Relaxed surfaces of Ta2Al3 (C2/m)

Miller indices refer to the conventional cell with roughly a = 9.4 Å, b = 3.7 Å, c = 6.5 Å, beta = 132.5°. A slab's termination, or an adsorbate's site, needn't be the most stable one. Unless it was free, the lattice is the bulk crystal's, which may come from another functional.

A (001) slab (18 Al and 12 Ta atoms), relaxed in r2SCAN:
30
Lattice="5.0396 0 0 -2.3652 6.8381 0 0 0 29.187" pbc="T T F"
Al 4.819 0.086 7.611
Al 3.953 2.46 8.465
Al 0.144 5.812 8.499
Ta 2.661 4.799 9.25
Ta 1.426 1.485 9.27
Ta 4.017 0.393 10.414
Ta 0.329 3.817 10.401
Al -0.874 6.247 11.225
Al 2.85 2.832 11.262
Al 0.398 1.812 12.195
Al 1.716 5.243 12.202
Al 2.937 0.814 13.19
Al -0.763 4.25 13.195
Ta 1.754 3.256 14.02
Ta -1.952 6.675 14.014
Ta -0.618 2.212 15.167
Ta 0.723 5.632 15.173
Al 1.899 1.219 15.992
Al 3.239 4.654 15.997
Al 4.461 0.225 16.985
Al 0.739 3.657 16.992
Al 3.327 2.637 17.925
Al -0.355 6.06 17.962
Ta 0.808 1.652 18.786
Ta 2.159 5.076 18.773
Ta 3.515 0.669 19.937
Ta -0.289 3.984 19.917
Al 2.223 3.008 20.722
Al -1.372 6.495 20.688
Al 1.357 5.383 21.576

A (001) slab (9 Al and 6 Ta atoms), relaxed in r2SCAN with the first 5 atoms held:
15
Lattice="3.6712 0 0 -1.8356 4.6935 0 0 0 28.2147" pbc="T T F"
Al 0 4.382 12.212
Al 1.836 2.439 13.185
Ta 0 0.449 14.017
Ta 0 3.311 15.17
Al 1.836 1.321 16.002
Al 1.836 4.41 7.602
Al 0 2.661 8.507
Ta 1.836 0.745 9.267
Ta 1.836 3.609 10.399
Al 0 1.618 11.246
Al 1.836 4.075 16.998
Al 0 2.193 17.944
Ta 1.836 0.203 18.787
Ta 1.836 3.072 19.908
Al 0 1.187 20.557

A (111) slab (18 Al and 12 Ta atoms), relaxed in r2SCAN:
30
Lattice="5.0396 0 0 -2.2956 6.9161 0 0 0 26.7896" pbc="T T F"
Al -0.743 4.384 7.403
Al 1.543 2.931 7.471
Al 1.707 5.832 7.472
Ta 4.041 1.671 7.587
Ta 1.459 0.213 7.685
Ta 2.727 4.227 9.742
Al 2.563 1.398 9.914
Ta 0.035 2.683 9.919
Al 0.184 5.542 9.859
Al -2.279 6.909 9.878
Al 3.704 2.481 12.236
Al 1.239 3.87 12.178
Ta 1.373 6.71 12.171
Al 1.148 1.082 12.254
Ta -1.29 5.161 12.253
Ta 2.318 2.277 14.537
Al -0.12 6.356 14.535
Ta 4.694 0.728 14.618
Al -0.211 3.568 14.612
Al 2.364 4.957 14.554
Al 3.307 0.529 16.911
Al 0.844 1.896 16.931
Ta 0.993 4.755 16.871
Al -1.535 6.04 16.876
Ta 3.341 3.211 17.047
Ta 1.865 0.309 19.105
Ta 2.026 5.767 19.203
Al 4.361 1.606 19.318
Al -0.515 4.507 19.318
Al 1.771 3.054 19.387

A (31-2) slab (18 Al and 12 Ta atoms), relaxed in r2SCAN:
30
Lattice="5.1133 0 0 -1.6913 7.0352 0 0 0 26.4418" pbc="T T F"
Al -0.376 4.321 7.346
Al 1.592 0.158 7.506
Al 4.532 1.619 7.504
Ta 2.046 3.017 7.642
Ta 2.371 5.788 7.666
Ta 0.623 5.593 9.721
Ta 2.752 1.428 9.797
Al 0.334 2.814 9.828
Al 3.095 4.244 9.84
Al 3.415 7.032 9.805
Ta 0.98 1.147 12.063
Al 3.774 2.525 12.069
Al -0.96 5.367 12.084
Al 1.753 6.783 12.061
Ta 1.503 3.962 12.163
Ta -0.344 3.708 14.279
Al 4.52 0.887 14.381
Al 2.12 2.303 14.358
Al 2.499 5.145 14.372
Ta 0.179 6.524 14.378
Al 2.858 0.638 16.637
Al 3.178 3.426 16.601
Al 0.826 4.857 16.614
Ta 3.521 6.242 16.645
Ta 0.536 2.078 16.72
Ta 3.901 1.883 18.775
Ta -0.887 4.653 18.8
Al 1.259 0.477 18.936
Al 1.74 6.051 18.937
Al 1.536 3.349 19.096

A (40-1) slab (18 Al and 12 Ta atoms), relaxed in r2SCAN:
30
Lattice="3.6712 0 0 -1.8356 10.3583 0 0 0 25.7118" pbc="T T F"
Al 0 1.961 7.415
Al 0 6.047 7.545
Ta 1.836 8.089 7.548
Al 0 10.221 7.474
Ta 1.836 4.008 7.606
Al 0 0.004 9.581
Ta 1.836 2.024 9.553
Al 1.836 6.181 9.634
Ta 0 8.359 9.572
Al 0 4.139 9.688
Al 1.836 8.378 11.733
Al 1.836 0.123 11.751
Ta 0 2.265 11.81
Al 1.836 4.236 11.842
Ta 0 6.196 11.798
Ta 0 0.147 13.902
Ta 1.836 6.574 13.914
Al 0 8.534 13.87
Al 1.836 2.289 13.96
Al 0 4.392 13.978
Al 1.836 8.631 16.024
Al 0 2.408 16.131
Ta 1.836 4.411 16.14
Al 0 6.589 16.078
Ta 1.836 0.388 16.159
Ta 0 8.762 18.105
Al 1.836 2.549 18.238
Ta 0 4.682 18.164
Al 1.836 6.724 18.167
Al 0 0.451 18.296

A (100) slab (15 Al and 10 Ta atoms), relaxed in r2SCAN:
25
Lattice="3.6712 0 0 0 6.4718 0 0 0 31.4454" pbc="T T F"
Al 0 2.739 7.597
Ta 1.836 4.551 8.272
Al 0 6.464 8.814
Ta 1.836 1.897 9.462
Al 0 3.9 10.24
Al 1.836 5.855 10.852
Ta 0 1.429 11.596
Al 1.836 3.279 12.287
Ta 0 5.147 12.929
Al 1.836 0.719 13.638
Al 0 2.699 14.363
Ta 1.836 4.752 15.061
Al 0 0.116 15.723
Ta 1.836 1.951 16.385
Al 0 4.004 17.082
Al 1.836 5.984 17.808
Ta 0 1.556 18.516
Al 1.836 3.424 19.158
Ta 0 5.274 19.849
Al 1.836 0.848 20.593
Al 0 2.803 21.206
Ta 1.836 4.806 21.984
Al 0 0.239 22.632
Ta 1.836 2.152 23.174
Al 0 3.964 23.849
